Relaxed surfaces of Ir3O (P-3)

Miller indices refer to the conventional cell with roughly a = 4.6 Å, c = 6.5 Å. A slab's termination, or an adsorbate's site, needn't be the most stable one. Unless it was free, the lattice is the bulk crystal's, which may come from another functional.

A (0001) slab (12 Ir and 4 O atoms), relaxed in r2SCAN:
16
Lattice="4.6019 0 0 -2.301 3.9854 0 0 0 25.6233" pbc="T T F"
O 2.301 1.328 7.146
Ir 3.093 0.022 8.495
Ir 0.774 1.296 8.495
Ir 3.036 2.667 8.495
Ir -0.736 1.315 10.702
Ir 1.531 2.69 10.702
Ir -0.794 3.966 10.702
O 0 2.657 12.059
O 2.301 1.328 13.564
Ir 3.095 0.02 14.921
Ir 0.77 1.295 14.921
Ir 3.037 2.671 14.921
Ir -0.735 1.318 17.129
Ir 1.527 2.69 17.129
Ir -0.792 3.963 17.129
O 0 2.657 18.477

A (0001) slab with H added as an adsorbate (1 H, 36 Ir and 12 O atoms), relaxed in r2SCAN with the first 24 atoms held:
49
Lattice="0 7.9707 0 -6.9029 3.9854 0 0 0 25.6233" pbc="T T F"
O -2.301 1.328 5.895
O -4.602 5.314 5.895
O 0 5.314 5.895
Ir -1.566 2.667 7.244
Ir -3.81 4.008 7.244
Ir -6.129 5.281 7.244
Ir -1.527 5.281 7.244
Ir -3.867 6.653 7.244
Ir -6.111 7.993 7.244
Ir -1.509 7.993 7.244
Ir -3.828 9.266 7.244
Ir -6.168 10.638 7.244
Ir -0.736 1.315 9.451
Ir -3.071 2.69 9.451
Ir -5.396 3.966 9.451
Ir -0.794 3.966 9.451
Ir -3.037 5.3 9.451
Ir -5.372 6.676 9.451
Ir -0.77 6.676 9.451
Ir -3.095 7.951 9.451
Ir -5.338 9.285 9.451
O -4.602 2.657 10.809
O 0 2.657 10.809
O -2.301 6.642 10.809
O -4.588 5.298 12.341
O -0.019 5.341 12.345
O -2.273 1.312 12.35
Ir -1.552 2.67 13.696
Ir -3.804 4.003 13.709
Ir -6.135 5.276 13.71
Ir -1.523 5.28 13.726
Ir -3.813 6.654 13.662
Ir -6.1 7.982 13.66
Ir -3.821 9.252 13.685
Ir -6.149 10.636 13.705
Ir -1.499 7.991 13.755
Ir -5.38 6.684 15.796
Ir -3.101 2.683 15.862
Ir -0.77 3.918 15.92
Ir -5.416 3.97 15.921
Ir -3.044 5.289 15.92
Ir -0.77 6.658 15.932
Ir -3.091 7.934 15.935
Ir -5.346 9.252 15.9
Ir -0.747 1.339 15.962
O -4.614 10.61 17.239
O -2.308 6.624 17.27
O -0.668 2.661 17.654
H -1.533 2.667 18.093

A (0001) slab with H added as an adsorbate (1 H, 36 Ir and 12 O atoms), relaxed in r2SCAN with the first 24 atoms held:
49
Lattice="0 7.9707 0 -6.9029 3.9854 0 0 0 25.6233" pbc="T T F"
O -2.301 1.328 5.895
O -4.602 5.314 5.895
O 0 5.314 5.895
Ir -1.566 2.667 7.244
Ir -3.81 4.008 7.244
Ir -6.129 5.281 7.244
Ir -1.527 5.281 7.244
Ir -3.867 6.653 7.244
Ir -6.111 7.993 7.244
Ir -1.509 7.993 7.244
Ir -3.828 9.266 7.244
Ir -6.168 10.638 7.244
Ir -0.736 1.315 9.451
Ir -3.071 2.69 9.451
Ir -5.396 3.966 9.451
Ir -0.794 3.966 9.451
Ir -3.037 5.3 9.451
Ir -5.372 6.676 9.451
Ir -0.77 6.676 9.451
Ir -3.095 7.951 9.451
Ir -5.338 9.285 9.451
O -4.602 2.657 10.809
O 0 2.657 10.809
O -2.301 6.642 10.809
O -4.556 5.34 12.291
O -0.005 5.299 12.322
O -2.295 9.247 12.309
Ir -1.528 2.693 13.618
Ir -3.779 4.016 13.647
Ir -6.101 5.278 13.632
Ir -1.481 5.261 13.747
Ir -3.834 6.664 13.668
Ir -6.116 7.969 13.663
Ir -1.487 7.982 13.67
Ir -3.811 9.264 13.672
Ir -6.152 10.638 13.657
Ir -0.693 1.341 15.815
Ir -3.034 2.703 15.816
Ir -5.353 6.675 15.846
Ir -5.361 3.979 15.855
Ir -3.018 5.322 15.883
Ir -0.751 6.7 15.889
Ir -3.076 7.977 15.871
Ir -5.293 9.307 15.852
Ir -0.745 4.056 16.197
O -4.551 2.688 17.198
O -6.797 6.52 17.244
O -2.301 6.7 17.228
H -1.051 4.546 17.65

A (0001) slab with H added as an adsorbate (1 H, 36 Ir and 12 O atoms), relaxed in r2SCAN with the first 24 atoms held:
49
Lattice="0 7.9707 0 -6.9029 3.9854 0 0 0 25.6233" pbc="T T F"
O -2.301 1.328 5.895
O -4.602 5.314 5.895
O 0 5.314 5.895
Ir -1.566 2.667 7.244
Ir -3.81 4.008 7.244
Ir -6.129 5.281 7.244
Ir -1.527 5.281 7.244
Ir -3.867 6.653 7.244
Ir -6.111 7.993 7.244
Ir -1.509 7.993 7.244
Ir -3.828 9.266 7.244
Ir -6.168 10.638 7.244
Ir -0.736 1.315 9.451
Ir -3.071 2.69 9.451
Ir -5.396 3.966 9.451
Ir -0.794 3.966 9.451
Ir -3.037 5.3 9.451
Ir -5.372 6.676 9.451
Ir -0.77 6.676 9.451
Ir -3.095 7.951 9.451
Ir -5.338 9.285 9.451
O -4.602 2.657 10.809
O 0 2.657 10.809
O -2.301 6.642 10.809
O -2.296 1.329 12.326
O -4.604 5.271 12.326
O -0.038 5.3 12.326
Ir -1.578 2.651 13.716
Ir -3.817 3.989 13.716
Ir -6.142 5.257 13.675
Ir -1.541 5.258 13.718
Ir -3.87 6.634 13.659
Ir -6.125 7.969 13.658
Ir -1.515 7.974 13.674
Ir -3.843 9.252 13.66
Ir -6.18 10.622 13.675
Ir -0.735 1.294 15.894
Ir -3.103 2.635 15.926
Ir -5.414 3.936 15.894
Ir -0.763 3.946 15.928
Ir -3.07 5.316 15.93
Ir -5.381 6.649 15.858
Ir -0.787 6.667 15.893
Ir -3.101 7.938 15.859
Ir -5.357 9.267 15.86
H -2.311 3.975 16.971
O -6.858 6.593 17.248
O -2.314 6.686 17.248
O -4.665 10.575 17.247

A (0001) slab with CH3 added as an adsorbate (1 C, 3 H, 36 Ir and 12 O atoms), relaxed in r2SCAN with the first 24 atoms held:
52
Lattice="0 7.9707 0 -6.9029 3.9854 0 0 0 25.6233" pbc="T T F"
O -2.301 1.328 5.895
O -4.602 5.314 5.895
O 0 5.314 5.895
Ir -1.566 2.667 7.244
Ir -3.81 4.008 7.244
Ir -6.129 5.281 7.244
Ir -1.527 5.281 7.244
Ir -3.867 6.653 7.244
Ir -6.111 7.993 7.244
Ir -1.509 7.993 7.244
Ir -3.828 9.266 7.244
Ir -6.168 10.638 7.244
Ir -0.736 1.315 9.451
Ir -3.071 2.69 9.451
Ir -5.396 3.966 9.451
Ir -0.794 3.966 9.451
Ir -3.037 5.3 9.451
Ir -5.372 6.676 9.451
Ir -0.77 6.676 9.451
Ir -3.095 7.951 9.451
Ir -5.338 9.285 9.451
O -4.602 2.657 10.809
O 0 2.657 10.809
O -2.301 6.642 10.809
O -4.539 5.347 12.305
O -6.89 9.286 12.338
O -2.284 9.259 12.333
Ir -1.502 2.71 13.639
Ir -6.084 5.283 13.644
Ir -3.759 4.028 13.666
Ir -3.824 6.673 13.684
Ir -6.109 7.975 13.702
Ir -1.476 7.978 13.673
Ir -3.798 9.278 13.681
Ir -6.139 10.638 13.673
Ir -1.467 5.267 13.75
Ir -0.679 1.335 15.811
Ir -3.011 2.712 15.835
Ir -5.339 3.983 15.865
Ir -2.979 5.329 15.906
Ir -5.346 6.679 15.866
Ir -0.73 6.681 15.909
Ir -3.065 7.989 15.869
Ir -5.273 9.32 15.876
Ir -0.751 4.072 16.419
O -4.535 2.71 17.227
O -2.295 6.735 17.233
O -6.747 6.429 17.273
C -0.896 4.449 18.463
H -1.364 5.407 18.654
H -1.482 3.636 18.888
H -6.787 8.41 18.861

A (0001) slab with CH3 added as an adsorbate (1 C, 3 H, 36 Ir and 12 O atoms), relaxed in r2SCAN with the first 24 atoms held:
52
Lattice="0 7.9707 0 -6.9029 3.9854 0 0 0 25.6233" pbc="T T F"
O -2.301 1.328 5.895
O -4.602 5.314 5.895
O 0 5.314 5.895
Ir -1.566 2.667 7.244
Ir -3.81 4.008 7.244
Ir -6.129 5.281 7.244
Ir -1.527 5.281 7.244
Ir -3.867 6.653 7.244
Ir -6.111 7.993 7.244
Ir -1.509 7.993 7.244
Ir -3.828 9.266 7.244
Ir -6.168 10.638 7.244
Ir -0.736 1.315 9.451
Ir -3.071 2.69 9.451
Ir -5.396 3.966 9.451
Ir -0.794 3.966 9.451
Ir -3.037 5.3 9.451
Ir -5.372 6.676 9.451
Ir -0.77 6.676 9.451
Ir -3.095 7.951 9.451
Ir -5.338 9.285 9.451
O -4.602 2.657 10.809
O 0 2.657 10.809
O -2.301 6.642 10.809
O -4.595 5.268 12.331
O -6.865 9.29 12.331
O -2.311 9.299 12.332
Ir -1.552 2.653 13.697
Ir -3.802 3.989 13.725
Ir -6.122 5.261 13.697
Ir -1.518 5.255 13.664
Ir -3.859 6.639 13.662
Ir -6.096 7.969 13.696
Ir -1.49 7.974 13.663
Ir -3.814 9.25 13.726
Ir -6.155 10.615 13.726
Ir -0.728 1.287 15.892
Ir -3.056 2.662 15.924
Ir -5.378 3.952 15.924
Ir -0.787 3.953 15.891
Ir -3.036 5.281 15.856
Ir -0.753 6.647 15.856
Ir -5.353 6.655 15.891
Ir -3.078 7.94 15.856
Ir -5.335 9.267 15.925
O -6.892 6.623 17.235
O -4.589 10.607 17.273
O -2.292 6.618 17.402
C -2.3 6.606 18.833
H -1.805 5.696 19.173
H -3.336 6.627 19.172
H -1.764 7.487 19.187

A (0001) slab (36 Ir and 12 O atoms), relaxed in r2SCAN with the first 24 atoms held:
48
Lattice="0 7.9707 0 -6.9029 3.9854 0 0 0 25.6233" pbc="T T F"
O -2.301 1.328 5.895
O -4.602 5.314 5.895
O 0 5.314 5.895
Ir -1.566 2.667 7.244
Ir -3.81 4.008 7.244
Ir -6.129 5.281 7.244
Ir -1.527 5.281 7.244
Ir -3.867 6.653 7.244
Ir -6.111 7.993 7.244
Ir -1.509 7.993 7.244
Ir -3.828 9.266 7.244
Ir -6.168 10.638 7.244
Ir -0.736 1.315 9.451
Ir -3.071 2.69 9.451
Ir -5.396 3.966 9.451
Ir -0.794 3.966 9.451
Ir -3.037 5.3 9.451
Ir -5.372 6.676 9.451
Ir -0.77 6.676 9.451
Ir -3.095 7.951 9.451
Ir -5.338 9.285 9.451
O -4.602 2.657 10.809
O 0 2.657 10.809
O -2.301 6.642 10.809
O -4.604 5.312 12.283
O -0.002 5.312 12.283
O -2.304 9.296 12.283
Ir -1.569 2.669 13.645
Ir -3.809 4.005 13.643
Ir -6.134 5.278 13.644
Ir -1.532 5.278 13.645
Ir -3.87 6.654 13.645
Ir -6.11 7.99 13.644
Ir -1.508 7.99 13.643
Ir -3.833 9.263 13.644
Ir -6.171 10.64 13.644
Ir -0.736 1.316 15.846
Ir -3.079 2.689 15.845
Ir -5.397 3.96 15.845
Ir -0.795 3.959 15.845
Ir -3.038 5.302 15.846
Ir -5.38 6.675 15.846
Ir -0.778 6.675 15.846
Ir -3.096 7.945 15.846
Ir -5.338 9.287 15.846
O -0.003 2.654 17.198
O -2.304 6.64 17.197
O -4.605 10.627 17.197
